Relaxed point defects in K2SbH (I4mm)

Each is one defect in a periodic cell, named by the atoms that it adds and removes. Nearby atoms may have rearranged, and its site needn't be the most stable one. Unless it was free, the lattice is the bulk crystal's, which may come from another functional.

One K vacancy (H12K23Sb12, charge -1), relaxed in r2SCAN+rVV10:
47
Lattice="0 12.0405 0 3.0101 3.0101 11.8935 12.0405 6.0202 0" pbc="T T T"
H 12.036 11.827 1.582
H 12.023 18.189 1.584
H 6.03 6.018 1.735
H 6.02 12.037 1.739
K 12.042 15.063 1.942
K 2.882 5.89 2.011
K 9.158 6.168 1.956
K 5.942 9.026 2
K 9.158 11.909 1.973
K 2.872 12.188 1.975
K 6.094 15.047 2
Sb 2.96 9.012 3.93
Sb 9.09 15.058 3.913
Sb 3.153 3.026 4.047
Sb 8.901 9.035 4.024
K 12.044 9.042 5.647
H 2.98 9.03 5.679
H 9.06 15.052 5.663
H 3.364 2.998 5.783
H 8.672 9.033 5.76
K 8.997 6.036 5.943
K 3.038 12.048 5.925
K 9.025 12.025 5.949
K 12.044 15.032 5.929
K 5.905 9.011 5.978
K 6.144 15.069 5.976
K 3.029 5.997 6.051
Sb 12.034 18.064 7.824
Sb 6.045 12.036 7.901
Sb 12.032 12.034 7.901
Sb 6.039 6.016 7.981
H 6.009 12.036 9.646
H 12.039 12.032 9.649
H 12.053 18.067 9.571
H 6.021 6.017 9.725
K 12.046 9.015 9.809
K 3 12.038 9.822
K 9.059 6.021 9.928
K 6.045 9.041 9.923
K 9.042 12.037 9.928
K 6.017 15.03 9.912
K 12.033 15.062 9.871
K 3.006 6.031 10.197
Sb 3.016 9.175 11.777
Sb 3.002 14.916 11.761
Sb 9.049 9.028 11.886
Sb 9.031 15.05 11.889

One Sb vacancy (H12K24Sb11, charge +1), relaxed in r2SCAN+rVV10:
47
Lattice="0 12.0405 0 3.0101 3.0101 11.8935 12.0405 6.0202 0" pbc="T T T"
H 6.079 5.979 1.73
H 6.066 12.071 1.737
H 11.98 12.07 1.72
H 11.986 18.028 1.697
K 12.028 9.02 1.947
K 3.007 6.024 2
K 9.042 6.036 1.968
K 6.018 9.029 2.008
K 3.002 12.045 1.951
K 9.039 12.035 2.029
K 6.009 15.052 2.027
K 12.046 15.062 1.957
Sb 2.989 3.003 3.985
Sb 2.995 9.039 3.989
Sb 9.047 9.021 3.992
Sb 9.05 15.059 3.986
H 3.008 3.011 5.736
H 3.014 9.022 5.739
H 9.026 9.031 5.743
H 9.027 15.047 5.737
K 12.042 9.219 5.838
K 3.096 12.037 5.845
K 12.046 14.872 5.849
K 8.958 6.018 5.862
K 3.097 6.024 5.996
K 6.023 9.031 5.996
K 8.937 12.045 6.011
K 6.023 15.053 5.992
Sb 6.151 6.024 7.944
Sb 5.901 12.038 7.944
Sb 12.037 12.041 7.95
H 12.037 18.058 8.749
H 6.098 6.019 9.686
H 5.928 12.035 9.687
H 12.039 12.036 9.689
K 3.04 6.028 9.93
K 12.032 8.914 9.937
K 6.025 9.028 9.948
K 2.865 12.036 9.944
K 6.029 15.046 9.938
K 9.171 6.011 9.975
K 9.01 12.036 9.954
K 12.04 15.155 9.962
Sb 3 3.007 11.844
Sb 3.006 9.038 11.868
Sb 9.039 9.019 11.877
Sb 9.046 15.05 11.884

One Sb vacancy (H12K24Sb11, charge -1), relaxed in r2SCAN+rVV10:
47
Lattice="0 12.0405 0 3.0101 3.0101 11.8935 12.0405 6.0202 0" pbc="T T T"
H 6.015 6.019 1.71
H 6.002 12.005 1.703
H 12.03 12.028 1.72
H 12.057 18.079 1.719
K 9.034 5.972 1.872
K 9.031 12.07 1.876
K 6.048 15.048 1.876
K 11.981 15.057 1.877
K 3.015 6.031 1.977
K 5.997 9.028 1.96
K 12.06 9.012 1.976
K 3.009 12.042 1.979
Sb 3.061 3.049 3.917
Sb 3.014 9.012 3.925
Sb 9 9.073 3.879
Sb 8.995 15.014 3.872
H 9.059 9.003 5.623
H 9.045 15.073 5.617
H 2.991 2.976 5.661
H 2.956 9.064 5.669
K 9.129 6.018 5.852
K 6.025 9.028 5.938
K 12.029 9.05 5.882
K 2.902 12.05 5.897
K 8.971 12.043 5.937
K 6.034 15.046 5.933
K 12.016 15.056 5.868
K 3.06 6.024 5.964
Sb 6.123 6.02 7.895
Sb 5.902 12.026 7.903
Sb 12.041 12.038 7.889
H 6.151 6.025 9.637
H 5.995 12.047 9.643
H 12.036 12.104 9.629
K 3.004 6.013 9.872
K 9.384 6.016 9.947
K 12.038 8.702 9.946
K 6.014 9.022 9.896
K 9.04 12.03 9.861
K 6.013 15.045 9.887
K 2.679 12.035 9.967
K 12.049 15.362 9.956
H 12.058 18.053 10.75
Sb 8.979 14.992 11.845
Sb 3.06 3.062 11.859
Sb 3.069 8.962 11.865
Sb 8.972 9.083 11.851

One Sb vacancy (H12K24Sb11, charge -2, atomic moments summing to 0.3 μB), relaxed in r2SCAN+rVV10:
47
Lattice="0 12.0405 0 3.0101 3.0101 11.8935 12.0405 6.0202 0" pbc="T T T"
Sb 5.975 11.975 0
H 5.996 6.095 1.715
H 12.026 12.006 1.73
H 5.971 11.961 1.796
H 12.107 18.12 1.75
K 9.046 5.957 1.878
K 9.003 12.079 1.895
K 6.052 15.021 1.894
K 11.985 15.074 1.896
K 3.013 6.019 1.965
K 5.995 9.049 1.97
K 12.062 9.014 1.967
K 3.024 12.058 1.969
Sb 3.059 3.057 3.889
Sb 2.997 8.995 3.917
Sb 9.014 9.05 3.881
Sb 8.999 15.017 3.869
H 2.979 2.931 5.65
H 9.093 8.957 5.622
H 9.042 15.08 5.633
H 2.92 9.116 5.657
K 9.059 5.96 5.879
K 6.022 9.039 5.918
K 12.086 8.991 5.903
K 2.983 12.086 5.884
K 11.966 15.062 5.905
K 3.025 5.987 5.965
K 9.011 12.073 5.954
K 6.037 15.042 5.967
Sb 6.052 6.069 7.852
Sb 5.975 11.986 7.864
Sb 12.064 12.002 7.874
H 6.201 5.979 9.59
H 5.867 12.113 9.602
H 12.023 12.137 9.612
K 9.072 12.092 9.842
K 6.06 15.052 9.832
K 3.001 5.986 9.858
K 12.073 8.71 9.94
K 6.019 9.026 9.88
K 2.716 12.078 9.949
K 9.329 5.967 9.958
K 11.999 15.353 9.969
H 12.049 18.053 10.752
Sb 3.068 3.058 11.873
Sb 3.072 8.97 11.87
Sb 8.977 9.091 11.853

One interstitial K atom (H12K25Sb12, charge +1), relaxed in r2SCAN+rVV10:
49
Lattice="0 12.0405 0 3.0101 3.0101 11.8935 12.0405 6.0202 0" pbc="T T T"
Sb 5.968 5.943 0.046
H 5.914 11.964 1.564
H 12.096 12.001 1.692
H 11.879 18.037 1.69
H 5.977 5.97 1.788
K 5.991 9.013 1.942
K 11.981 8.978 1.905
K 2.942 11.996 1.943
K 9.046 12.036 1.944
K 8.967 5.871 1.964
K 2.974 5.992 1.986
K 5.983 14.988 1.99
K 11.952 15.01 1.961
Sb 8.985 8.964 3.811
Sb 2.904 2.97 3.882
Sb 3.022 9.004 3.891
Sb 8.935 14.922 4.1
H 9.652 15.645 5.509
H 2.881 2.917 5.632
H 3.051 9.034 5.642
H 8.97 8.997 5.562
K 2.97 5.977 5.92
K 8.938 6.161 5.857
K 5.985 9.025 5.923
K 11.989 8.97 5.894
K 9.006 11.781 5.861
K 2.987 12.004 5.917
K 5.753 15.041 5.882
K 12.212 14.966 5.864
Sb 6.074 5.902 7.909
Sb 6.103 12.141 7.896
Sb 11.893 12.088 7.899
Sb 11.897 17.908 7.857
K 8.921 14.918 7.972
H 5.969 6.017 9.646
H 5.962 11.979 9.628
H 12.027 11.988 9.638
H 11.997 18.022 9.597
K 2.968 5.984 9.879
K 6.012 9.011 9.896
K 11.969 8.976 9.87
K 2.983 12.008 9.87
K 9.006 6.12 9.986
K 9.01 11.827 10.034
K 5.815 15.032 10.021
K 12.175 15.017 9.969
Sb 9.037 15.036 11.721
Sb 3.043 9.004 11.841
Sb 14.936 8.968 11.84

One interstitial Sb atom (H12K24Sb13, charge +1), relaxed in r2SCAN+rVV10:
49
Lattice="0 12.0405 0 3.0101 3.0101 11.8935 12.0405 6.0202 0" pbc="T T T"
Sb 5.944 5.759 0.093
Sb 5.942 11.885 0.139
H 12.048 12.132 1.557
H 11.915 18.122 1.593
K 9.064 11.944 1.745
H 5.997 5.707 1.831
K 9.025 5.951 1.888
K 12.079 9.058 1.922
H 5.989 12.089 1.9
K 12.107 15.079 1.868
K 2.961 6.042 2.023
K 2.931 12.065 2.034
K 5.965 14.874 1.987
K 5.968 8.946 2.196
Sb 9.077 15.027 3.601
Sb 9.062 8.854 3.838
Sb 2.989 3.083 4.016
Sb 3.017 9.098 4.062
K 8.975 11.95 5.282
H 9.094 14.792 5.322
H 9.076 9.007 5.581
H 2.837 3.027 5.759
H 2.818 9.049 5.798
K 6.171 15.195 5.794
K 11.914 15.24 5.797
K 9.016 5.869 5.893
K 2.916 6.091 5.906
K 11.946 9.045 5.873
K 3.124 12.141 5.928
K 6.142 9.017 5.961
Sb 5.895 6.053 7.866
Sb 6.603 12.24 7.911
Sb 11.302 12.305 7.865
Sb 12.108 18.17 7.857
Sb 8.928 13.973 8.066
H 6 5.989 9.609
H 6.307 11.941 9.62
H 11.614 12.041 9.577
H 12.032 18.115 9.604
K 8.996 5.798 9.86
K 2.934 6.089 9.908
K 3.03 12.132 9.898
K 11.895 15.226 9.944
K 6.11 8.925 9.962
K 11.867 8.968 9.951
K 6.066 15.167 10.016
K 8.98 11.802 10.583
Sb 2.977 3.082 11.745
Sb 3.046 9.075 11.705

One interstitial Sb atom (H12K24Sb13, charge +3), loosely relaxed in r2SCAN+rVV10:
49
Lattice="0 12.0405 0 3.0101 3.0101 11.8935 12.0405 6.0202 0" pbc="T T T"
Sb 11.945 12.056 0.025
Sb 5.966 5.788 0.065
H 5.881 11.808 1.732
H 11.901 18.111 1.695
H 5.935 5.945 1.802
H 11.956 12.007 1.773
K 8.969 5.588 1.922
K 12.002 8.949 1.919
K 8.932 11.677 1.884
K 2.957 6.04 2.049
K 5.971 8.861 2.014
K 2.906 12.022 1.969
K 5.81 14.841 1.959
K 12.105 14.962 2.045
Sb 9.004 8.451 3.781
Sb 2.876 3.088 3.936
Sb 3.07 9.124 3.993
H 10.12 15.741 4.55
Sb 8.902 14.506 4.674
H 8.97 8.559 5.532
K 9.302 11.188 5.603
H 2.863 2.997 5.687
H 3.113 9.012 5.741
K 12.01 8.761 5.767
K 2.769 6.142 5.919
K 6.069 8.953 5.859
K 3.198 12.184 5.877
K 5.686 15.561 5.863
K 12.373 15.407 6.035
K 8.948 5.889 6.212
Sb 6.708 12.517 7.43
Sb 9.074 14.227 7.532
Sb 11.485 12.482 7.765
Sb 5.806 6.193 7.989
Sb 12.074 18.214 7.979
H 6.532 12.428 9.156
H 11.567 12.505 9.504
H 5.857 6.043 9.727
H 11.979 18.178 9.722
K 8.946 5.917 9.944
K 2.881 6.068 10.019
K 11.904 9.063 9.967
K 5.952 15.205 9.952
K 11.928 15.318 10.045
K 5.968 8.938 10.112
K 2.878 12.051 10.052
K 8.949 11.823 10.241
Sb 14.952 21 11.846
Sb 8.931 14.924 11.876

One interstitial Sb atom (H12K24Sb13, charge +5), loosely relaxed in r2SCAN+rVV10:
49
Lattice="0 12.0405 0 3.0101 3.0101 11.8935 12.0405 6.0202 0" pbc="T T T"
Sb 0.071 6.086 0.057
Sb 6.234 12.161 0.117
Sb 6.083 6.194 0.341
H 6.959 5.192 1.461
K 9.337 6.244 1.713
H 12.165 18.131 1.727
H 12.053 12.03 1.81
H 6.183 12.135 1.872
K 9.224 12.516 1.859
K 12.315 9.044 2.049
K 12.382 15.201 2.013
K 2.866 6.103 2.107
K 6.191 9.312 2.091
K 3.135 12.116 2.149
K 5.932 14.946 2.098
K 5.98 6.085 3.965
Sb 3.305 8.992 4.092
Sb 3.212 3.188 4.154
Sb 9.091 15.808 4.29
Sb 9.13 8.292 4.498
H 8.843 14.786 5.67
H 3.096 9.16 5.827
H 3.101 3.06 5.899
K 12.269 15.049 5.945
H 8.984 9.209 5.961
K 12.27 9.237 6.003
K 3.109 12.089 5.962
Sb 9.28 5.976 6.108
K 3.04 6.115 6.161
K 5.999 9.277 6.213
K 5.998 14.976 6.271
K 9.085 12.075 6.393
Sb 6.873 6.198 7.589
Sb 11.696 18.185 7.613
Sb 12.142 12.128 7.972
Sb 6.063 12.062 8.159
H 7.119 4.665 8.355
H 11.108 17.108 8.821
H 12.021 12.056 9.712
K 11.966 9.151 9.923
H 6.218 11.985 9.895
K 12.131 14.934 10.024
K 3.117 12.068 10.076
K 2.886 6.07 10.151
K 6.214 9.07 10.171
K 9.191 12.057 10.165
K 6.242 14.895 10.245
K 9.161 6.253 10.294
Sb 3.18 15.103 11.865

One interstitial Sb atom (H12K24Sb13, charge -1), relaxed in r2SCAN+rVV10:
49
Lattice="0 12.0405 0 3.0101 3.0101 11.8935 12.0405 6.0202 0" pbc="T T T"
Sb 5.979 6.233 -0.001
Sb 11.988 17.994 0.04
Sb 5.89 12.174 0.057
H 6.038 6.069 1.738
H 12.001 11.897 1.71
H 12.03 18.099 1.783
H 5.991 12.09 1.876
K 8.942 12.066 1.941
K 2.985 6.019 2.015
K 8.973 6.045 1.982
K 12.032 8.985 2.013
K 6.007 9.205 1.997
K 12.042 14.975 2.008
K 5.983 15.114 1.975
K 3.004 12.026 2.053
Sb 9.051 15.061 3.735
Sb 9.068 9.077 3.94
Sb 2.998 2.989 3.975
Sb 3.029 8.93 4.01
H 8.852 15.223 5.493
H 2.976 2.987 5.72
H 2.935 8.991 5.75
H 9.068 9.122 5.685
K 9.323 6.002 5.889
K 6.152 8.718 5.894
K 12.038 9.231 5.949
K 3.048 11.946 5.921
K 6.072 14.644 5.862
K 3.128 5.932 5.976
K 8.988 12.25 6
K 11.843 15.234 6.039
Sb 5.902 11.506 7.86
Sb 12.16 12.204 7.909
Sb 12.303 18.433 7.879
Sb 6.408 5.518 7.96
Sb 8.515 15.527 8.134
H 6.069 11.886 9.559
H 12.039 12.148 9.65
H 12.076 18.016 9.563
H 6.115 5.842 9.678
K 8.94 12.293 9.821
K 11.806 15.219 9.843
K 3.064 5.926 9.958
K 9.316 6.178 10.043
K 6.08 8.786 10.005
K 12.035 9.222 9.952
K 3.02 11.925 9.956
K 5.886 14.674 10.035
Sb 15.012 14.957 11.855

One interstitial Sb atom (H12K24Sb13, charge -3), loosely relaxed in r2SCAN+rVV10:
49
Lattice="0 12.0405 0 3.0101 3.0101 11.8935 12.0405 6.0202 0" pbc="T T T"
Sb 0.039 0.084 0.016
Sb 5.976 11.992 0.07
H 6.119 5.862 1.687
H 11.911 12.099 1.719
H 12.03 18.096 1.76
H 5.981 12.009 1.862
K 9.032 5.95 1.987
K 3.027 6.013 1.977
K 6.035 9.022 1.98
K 12.015 9.067 1.994
K 3.034 12.03 2.005
K 8.985 12.132 1.972
K 6.106 15.002 1.958
K 11.97 15.064 1.993
Sb 9.045 15.07 3.748
Sb 2.992 3.016 3.914
Sb 3.013 9.014 3.923
Sb 9.045 9.014 3.911
H 3.009 3.08 5.656
H 2.978 9.033 5.664
H 9.043 8.987 5.653
K 3.021 6.031 5.908
K 11.995 8.939 5.916
K 6.088 9.244 5.931
K 3.154 12.048 5.947
K 9.036 12.23 5.943
K 6.21 15.101 5.944
K 8.993 5.747 6.029
K 11.768 14.975 6.04
H 8.99 15.02 6.426
Sb 5.849 6.365 7.843
H 4.726 10.802 7.944
Sb 12.25 11.753 7.861
Sb 12.246 18.119 7.852
Sb 6.022 12.107 7.998
Sb 8.861 14.885 8.206
H 6.077 5.958 9.529
H 11.953 12.078 9.555
H 11.956 17.922 9.569
K 9.012 5.918 9.801
K 11.937 14.998 9.81
K 3.03 6.063 9.917
K 5.995 9.172 9.938
K 9.083 11.984 9.867
K 5.98 15.124 9.884
K 12.091 8.928 9.954
K 3.07 12.058 9.958
Sb 8.997 9.021 11.846
Sb 3.022 9.008 11.872

One interstitial Sb atom (H12K24Sb13, charge +2, atomic moments summing to 0.4 μB), loosely relaxed in r2SCAN+rVV10:
49
Lattice="0 12.0405 0 3.0101 3.0101 11.8935 12.0405 6.0202 0" pbc="T T T"
Sb 5.993 5.866 0.024
Sb 5.976 11.95 0.047
H 12.021 12.092 1.736
H 12.001 18.038 1.696
H 5.963 5.965 1.77
H 5.969 11.945 1.803
K 8.984 5.624 1.94
K 11.989 8.957 1.894
K 8.998 11.693 1.933
K 2.929 12.03 1.948
K 2.95 6.02 1.979
K 5.939 8.874 1.995
K 5.9 14.915 2.009
K 12.003 14.995 2.024
Sb 8.983 8.54 3.828
Sb 2.885 3.07 3.889
Sb 2.958 9.087 3.944
Sb 8.737 14.504 4.525
H 9.922 15.79 4.545
H 2.821 3.016 5.643
H 8.983 8.58 5.583
H 3.018 9.049 5.698
K 6.006 9.029 5.8
K 3.014 12.128 5.826
K 2.855 6.104 5.908
K 12.028 8.831 5.854
K 9.308 11.233 5.894
K 5.597 15.579 5.974
K 12.184 15.097 6.086
K 8.896 5.863 6.205
Sb 6.407 12.447 7.535
Sb 8.662 14.302 7.458
Sb 11.961 12.037 7.892
Sb 12.079 18.098 7.929
Sb 5.824 6.353 7.99
H 6.44 12.395 9.281
H 11.898 12.16 9.63
H 5.858 6.169 9.726
H 12.045 18.079 9.676
K 8.981 5.935 9.949
K 11.978 9.018 9.937
K 2.988 12.095 9.946
K 2.882 6.077 9.966
K 6.017 9.146 10.036
K 11.941 15.153 9.958
K 5.997 15.333 9.977
K 9.148 11.944 10.135
Sb 14.987 21.009 11.84
Sb 14.979 15.101 11.878

One interstitial Sb atom (H12K24Sb13, charge +4, atomic moments summing to 0.4 μB), relaxed in r2SCAN+rVV10:
49
Lattice="0 12.0405 0 3.0101 3.0101 11.8935 12.0405 6.0202 0" pbc="T T T"
Sb 0.172 12.104 0.001
Sb 0.069 6.092 0.066
Sb 6.215 12.149 0.093
Sb 6.089 6.196 0.349
H 6.98 5.164 1.426
K 9.347 6.214 1.773
H 12.043 12.03 1.819
H 6.182 12.127 1.849
H 12.187 18.147 1.756
K 9.204 12.581 1.88
K 12.343 15.207 2.047
K 2.875 6.1 2.127
K 12.255 9.06 2.074
K 6.236 9.315 2.123
K 3.136 12.105 2.149
K 5.937 14.937 2.082
K 6.027 6.068 3.984
Sb 3.203 3.174 4.149
Sb 3.305 8.995 4.093
Sb 9.063 15.698 4.193
Sb 9.131 8.292 4.497
H 8.888 14.776 5.653
H 3.091 9.152 5.826
H 3.101 3.053 5.892
H 8.979 9.254 5.931
K 12.252 9.191 6.028
K 3.096 12.077 5.995
K 12.23 15.109 5.956
Sb 9.247 5.944 6.152
K 3.068 6.107 6.174
K 6.027 9.257 6.222
K 6.042 14.994 6.244
K 9.102 12.098 6.33
Sb 6.691 6.223 7.648
Sb 11.798 18.221 7.681
Sb 12.157 12.125 7.971
Sb 6.073 12.071 8.148
H 7.05 4.691 8.369
H 11.155 17.067 8.792
H 12.016 12.049 9.71
H 6.2 12.003 9.887
K 11.995 9.145 9.952
K 12.146 14.937 10.031
K 2.981 6.076 10.111
K 9.182 12.049 10.134
K 3.086 12.087 10.055
K 9.158 6.255 10.209
K 6.212 9.059 10.166
K 6.215 14.939 10.215

One interstitial Sb atom (H12K24Sb13, charge -2, atomic moments summing to 0.4 μB), relaxed in r2SCAN+rVV10:
49
Lattice="0 12.0405 0 3.0101 3.0101 11.8935 12.0405 6.0202 0" pbc="T T T"
Sb 0.016 0.065 0.003
Sb 5.977 12.002 0.063
H 6.057 5.9 1.706
H 11.991 12.02 1.681
H 12.004 18.132 1.747
H 5.978 12.026 1.854
K 9.019 5.92 2.001
K 3.012 6.033 1.961
K 6.038 9.034 1.997
K 12.013 9.056 1.982
K 3.026 12.043 2.007
K 8.995 12.116 1.97
K 6.105 15.008 1.969
K 11.949 15.046 1.986
Sb 9.045 15.042 3.832
Sb 2.999 3.041 3.911
Sb 2.991 9.014 3.937
Sb 9.048 8.984 3.93
H 3.003 3.024 5.655
H 2.981 9.022 5.681
H 9.031 9.008 5.675
K 3.016 6.029 5.926
K 6.07 9.097 5.93
K 12.018 9.062 5.926
K 3.146 12.052 5.923
K 8.949 12.151 5.896
K 6.143 14.967 5.883
K 9.103 5.829 5.977
K 11.849 15.126 5.991
H 8.946 15.049 6.245
Sb 5.992 6.065 7.873
H 4.733 10.701 7.948
Sb 12.083 12.013 7.879
Sb 12.267 18.25 7.87
Sb 5.996 11.989 7.984
Sb 8.864 14.955 8.123
H 6.061 5.948 9.616
H 12.007 12.096 9.623
H 12.035 18.003 9.587
K 3.013 6.034 9.893
K 9.112 5.95 9.862
K 6.036 9.026 9.917
K 12.059 9.058 9.945
K 8.996 12.031 9.932
K 5.983 14.996 9.933
K 11.951 15.12 9.85
K 3.073 12.067 9.966
Sb 3.013 9.007 11.829
Sb 9.008 9.024 11.859

K in place of one Sb atom (H12K25Sb11, charge +2), relaxed in r2SCAN+rVV10:
48
Lattice="0 12.0405 0 3.0101 3.0101 11.8935 12.0405 6.0202 0" pbc="T T T"
Sb 6.048 5.96 0.054
Sb 6.016 11.995 0.125
Sb 12.026 11.994 0.119
K 12.025 8.904 1.745
H 11.849 17.957 1.734
H 6.145 5.896 1.8
H 11.913 12.012 1.871
H 6.025 12.071 1.872
K 3.085 5.989 2.045
K 2.99 11.931 1.968
K 8.992 5.889 2.051
K 6.066 8.958 2.145
K 8.958 11.974 2.125
K 12.023 14.991 2.108
K 5.996 14.998 2.163
Sb 2.892 2.937 4.039
Sb 9.193 8.91 4.084
Sb 2.967 8.964 4.102
Sb 9.09 14.933 4.129
K 12.061 11.063 4.75
K 12.075 7.013 5.062
H 2.563 2.895 5.76
H 3.052 8.995 5.848
H 9.371 8.953 5.824
K 3.49 11.943 5.847
H 9.035 14.966 5.876
K 3.199 5.999 6.143
K 6.159 8.906 6.115
K 6.006 15.024 6.114
K 8.979 5.843 6.172
K 8.897 11.987 6.209
K 12.034 15.182 6.164
H 11.564 17.648 7.383
Sb 12.047 12.164 7.997
Sb 6.099 5.96 8.087
Sb 6.011 11.966 8.098
H 12.095 12.032 9.735
H 5.985 5.943 9.828
K 12.007 9.13 9.843
H 6.045 11.992 9.839
K 3.024 5.997 9.948
K 6.03 14.998 10.035
K 8.999 5.954 10.12
K 6.029 8.957 10.067
K 3.141 11.941 10.112
K 9.03 12.024 10.099
K 12.005 14.981 10.122
Sb 15.003 20.959 11.876

K in place of one Sb atom (H12K25Sb11, charge -2, atomic moments summing to 0.6 μB), relaxed in r2SCAN+rVV10:
48
Lattice="0 12.0405 0 3.0101 3.0101 11.8935 12.0405 6.0202 0" pbc="T T T"
Sb 0.028 6.023 0
Sb 5.96 6.047 0.009
Sb 5.994 12.016 0.055
H 12.11 18.118 1.733
H 6.011 6.07 1.762
H 5.944 11.991 1.822
H 12.051 12.02 1.803
K 9.082 6.002 1.888
K 12.055 9.043 1.938
K 2.978 12.057 1.944
K 6.023 15.042 1.948
K 12.022 15.047 1.941
K 2.93 6.026 2.034
K 6.019 9.039 1.972
K 9.093 12.027 2.008
Sb 8.933 15.014 3.849
Sb 3.118 3.053 3.863
Sb 3.1 9.012 3.908
Sb 8.93 9.029 3.895
H 2.85 2.831 5.596
H 9.244 8.847 5.608
H 2.838 9.21 5.624
K 12.093 9.472 5.611
K 12.008 14.594 5.602
H 9.172 15.169 5.585
K 8.634 5.981 5.662
K 3.423 12.075 5.672
K 3.011 5.985 6.009
K 6.018 9.027 6.007
K 9.03 12.055 5.982
K 6.022 15.042 6.022
K 12.064 18.04 7.474
Sb 5.965 6.05 7.936
Sb 6.117 11.994 7.936
Sb 12.029 12.051 7.962
H 5.817 12.123 9.648
H 6.186 5.97 9.665
H 12.039 12.022 9.756
K 2.949 6.044 9.91
K 5.995 9.026 9.948
K 9.103 12.079 9.939
K 6.046 15.051 9.862
K 9.163 5.998 10.03
K 12.07 8.951 9.967
K 2.882 12.046 9.996
K 12.016 15.129 10.028
H 12.033 18.063 10.082
Sb 3.054 3.038 11.862

K in place of one Sb atom (H12K25Sb11, charge -1, atomic moments summing to 0.3 μB), relaxed in r2SCAN+rVV10:
48
Lattice="0 12.0405 0 3.0101 3.0101 11.8935 12.0405 6.0202 0" pbc="T T T"
Sb 0.042 6.033 0.041
Sb 5.969 6.036 0.017
Sb 6.008 12.005 0.037
H 12.073 18.086 1.687
H 6.01 6.088 1.771
H 5.965 12.005 1.793
H 12.058 11.992 1.836
K 9.072 6.007 1.881
K 12.038 9.02 1.917
K 2.974 12.04 1.922
K 12.042 15.08 1.913
K 2.973 6.037 2.005
K 6.004 9.033 1.982
K 9.074 12.03 1.976
K 6.04 15.039 1.957
Sb 3.097 3.078 3.892
Sb 3.056 9.002 3.886
Sb 8.944 9.055 3.895
Sb 8.983 14.991 3.877
H 2.849 2.829 5.602
K 8.614 6.002 5.63
H 9.247 8.818 5.607
H 2.842 9.226 5.623
K 12.057 9.442 5.597
H 9.17 15.179 5.605
K 3.435 12.038 5.651
K 12.037 14.639 5.664
K 3.074 6.057 6.026
K 5.973 9.032 6.049
K 8.988 12.023 6.005
K 6.038 15.049 5.991
K 12.071 17.984 7.479
Sb 5.998 6.016 7.948
Sb 6.095 12.047 7.946
Sb 12.029 12.008 7.961
H 6.187 5.987 9.677
H 12.027 12.045 9.707
H 5.813 12.115 9.663
K 2.974 6.092 9.903
K 5.987 9.033 9.942
K 9.073 12.042 9.944
K 6.063 15.053 9.903
K 9.142 6.01 10.024
K 12.02 8.909 9.993
K 2.901 12.002 9.989
K 12.061 15.178 10.043
H 12.024 18.073 10.069
Sb 3.042 3.053 11.825

K in place of one H atom (H11K25Sb12, charge +1, atomic moments summing to 0.4 μB), relaxed in r2SCAN+rVV10:
48
Lattice="0 12.0405 0 3.0101 3.0101 11.8935 12.0405 6.0202 0" pbc="T T T"
Sb 12.054 18.044 0.248
H 12.029 12.063 1.615
H 5.938 5.967 1.673
H 6.104 12.086 1.676
K 8.83 5.989 1.936
K 12.077 9.207 1.902
K 3.209 12.077 1.913
K 11.997 14.873 1.913
K 3.016 6.024 1.951
K 6.015 9.033 1.954
K 9.027 12.047 1.959
K 6.013 15.054 1.968
Sb 9.133 8.945 3.909
Sb 2.908 9.126 3.909
Sb 2.918 2.917 3.958
Sb 9.118 15.137 3.959
K 12.057 18.053 3.961
H 3.007 9.012 5.649
H 3.015 3.036 5.697
H 9.038 9.035 5.651
H 9.001 15.021 5.697
K 2.99 6.031 5.933
K 6.026 9.034 5.922
K 9.054 12.034 5.947
K 6.023 15.06 5.941
K 8.884 6.021 6.029
K 12.039 9.176 6.044
K 3.178 12.028 6.035
K 12.041 14.892 6.047
Sb 12.052 18.069 7.723
Sb 5.97 6.026 7.876
Sb 6.08 12.068 7.914
Sb 12.05 12.018 7.991
H 12.025 18.026 9.464
H 5.939 6.046 9.621
H 6.106 12.015 9.657
H 12.032 12.045 9.733
K 2.996 12.159 9.843
K 3.027 5.9 9.891
K 9.027 6.024 9.859
K 6.002 9.029 9.854
K 12.106 8.96 9.908
K 9.052 12.043 9.921
K 5.957 15.09 9.889
K 12.06 15.084 9.866
Sb 3.01 9.034 11.756
Sb 8.997 9.023 11.815
Sb 9.072 15.066 11.818

Sb in place of one K atom (H12K23Sb13, charge +2), relaxed in r2SCAN+rVV10:
48
Lattice="0 12.0405 0 3.0101 3.0101 11.8935 12.0405 6.0202 0" pbc="T T T"
Sb 12.087 6.696 0.32
Sb 12.04 11.346 0.326
H 5.991 6.018 1.702
H 5.999 12.033 1.688
H 12.037 12.307 1.774
H 12.11 17.78 1.773
K 6.055 9.032 1.905
K 6.016 15.057 1.892
K 3.106 6.012 1.957
K 8.952 6.074 2.038
K 3.124 11.996 1.957
K 8.94 12.067 2.021
Sb 12.059 9.022 2.24
K 12.031 15.048 2.189
Sb 2.86 2.961 3.703
Sb 9.148 9.097 3.827
Sb 3.055 9.017 3.893
Sb 8.985 15.087 3.923
H 2.516 3.09 5.407
H 2.955 8.997 5.635
H 9.371 8.962 5.553
H 9.091 15.049 5.665
K 2.971 6.025 5.852
K 6.039 9.026 5.912
K 2.961 12.002 5.891
K 5.998 15.022 5.911
K 9.081 6.001 5.966
K 9.039 12.087 5.955
K 12.051 15.057 6.031
K 11.997 9.008 6.087
Sb 6.024 6.003 7.813
Sb 5.968 12.016 7.888
Sb 12.055 12.029 7.91
Sb 12.086 18.056 8.004
H 6.005 6.003 9.562
H 6.038 12.073 9.638
K 3.047 6.013 9.675
H 12.052 12.03 9.66
K 3.041 12.031 9.792
H 12.001 18.062 9.752
K 9.016 6.024 9.884
K 6.046 8.957 9.863
K 9.015 12.028 9.873
K 12.044 14.978 9.95
K 6.056 15.099 9.861
K 12.065 9.083 9.99
Sb 9.044 9.032 11.845
Sb 9.044 15.053 11.832
